Relaxed surfaces of NdNiGa2 (Cmmm)

Miller indices refer to the conventional cell with roughly a = 4.2 Å, b = 17.6 Å, c = 4.1 Å. A slab's termination, or an adsorbate's site, needn't be the most stable one. Unless it was free, the lattice is the bulk crystal's, which may come from another functional.

A (131) slab (12 Ga, 6 Nd and 6 Ni atoms), relaxed in RPBE:
24
Lattice="5.9843 0 0 1.4426 9.9468 0 0 0 22.3608" pbc="T T F"
Ni 4.55 0.337 8.115
Ga 2.809 4.542 8.302
Nd 1.576 1.582 8.46
Ga 1.53 8.499 8.518
Ga 4.439 8.526 8.507
Ga 4.584 2.692 8.59
Nd 5.927 5.627 8.799
Ni 3.004 6.727 9.262
Ni 2.997 9.12 10.484
Ga 6.043 3.236 10.742
Nd 4.514 0.281 10.866
Ga 1.514 7.247 11.18
Ga 4.506 7.247 11.18
Nd 3.056 4.266 11.495
Ga 1.526 1.311 11.619
Ni 6.015 5.373 11.877
Ni 6.008 7.767 13.098
Nd 3.085 8.867 13.562
Ga 2.986 1.855 13.771
Ga 1.498 5.994 13.843
Nd 5.993 2.965 13.901
Ga 4.573 5.968 13.853
Ga 4.76 0.005 14.059
Ni 3.019 4.21 14.246

A (131) slab with N added as an adsorbate (12 Ga, 1 N, 6 Nd and 6 Ni atoms), relaxed in RPBE with the first 13 atoms held:
25
Lattice="5.9843 0 0 1.4426 9.9468 0 0 0 22.3608" pbc="T T F"
Ni 4.55 0.337 6.865
Ga 2.809 4.542 7.052
Nd 1.576 1.582 7.21
Ga 4.584 2.692 7.34
Ga 1.53 8.499 7.268
Ga 4.439 8.526 7.257
Nd 5.927 5.627 7.549
Ni 3.004 6.727 8.012
Ni 2.997 9.12 9.234
Ga 6.043 3.236 9.492
Nd 4.514 0.281 9.616
Ga 1.514 7.247 9.93
Ga 4.506 7.247 9.93
Nd 3.051 4.282 10.205
Ga 1.592 1.339 10.256
Ni 6.011 5.385 10.584
Ni 6.01 7.698 11.837
Ga 3.152 1.921 12.23
Nd 2.934 8.967 12.457
Ga 1.477 5.935 12.594
Ga 4.595 5.919 12.604
Nd 6.107 2.725 12.849
Ni 3.027 4.199 12.974
Ga 5.973 9.788 12.989
N 0.22 0.581 13.499

A (131) slab with N added as an adsorbate (12 Ga, 1 N, 6 Nd and 6 Ni atoms), relaxed in RPBE with the first 13 atoms held:
25
Lattice="5.9843 0 0 1.4426 9.9468 0 0 0 22.3608" pbc="T T F"
Ni 4.55 0.337 6.865
Ga 2.809 4.542 7.052
Nd 1.576 1.582 7.21
Ga 4.584 2.692 7.34
Ga 1.53 8.499 7.268
Ga 4.439 8.526 7.257
Nd 5.927 5.627 7.549
Ni 3.004 6.727 8.012
Ni 2.997 9.12 9.234
Ga 6.043 3.236 9.492
Nd 4.514 0.281 9.616
Ga 1.514 7.247 9.93
Ga 4.506 7.247 9.93
Ga 1.577 1.307 10.341
Nd 3.043 4.278 10.266
Ni 6.015 5.398 10.591
Ni 6.045 7.801 11.848
Nd 3.003 8.782 12.325
N 1.053 1.061 12.368
Ga 3.011 1.936 12.563
Ga 1.402 5.98 12.648
Ga 4.575 5.985 12.57
Nd 5.97 3.044 12.713
Ga 6.025 9.872 12.932
Ni 2.964 4.294 13.022

A (131) slab with N added as an adsorbate (12 Ga, 1 N, 6 Nd and 6 Ni atoms), relaxed in RPBE with the first 13 atoms held:
25
Lattice="5.9843 0 0 1.4426 9.9468 0 0 0 22.3608" pbc="T T F"
Ni 4.55 0.337 6.865
Ga 2.809 4.542 7.052
Nd 1.576 1.582 7.21
Ga 4.584 2.692 7.34
Ga 1.53 8.499 7.268
Ga 4.439 8.526 7.257
Nd 5.927 5.627 7.549
Ni 3.004 6.727 8.012
Ni 2.997 9.12 9.234
Ga 6.043 3.236 9.492
Nd 4.514 0.281 9.616
Ga 1.514 7.247 9.93
Ga 4.506 7.247 9.93
Nd 3.014 4.262 10.252
Ga 1.535 1.284 10.382
Ni 6.002 5.393 10.593
Ni 5.969 7.667 11.868
N 0.213 0.783 12.061
Nd 2.961 8.814 12.304
Ga 3.027 1.926 12.525
Ga 4.52 5.892 12.584
Nd 5.959 2.966 12.661
Ga 1.427 5.955 12.652
Ga 5.973 9.831 12.801
Ni 2.935 4.206 13.038
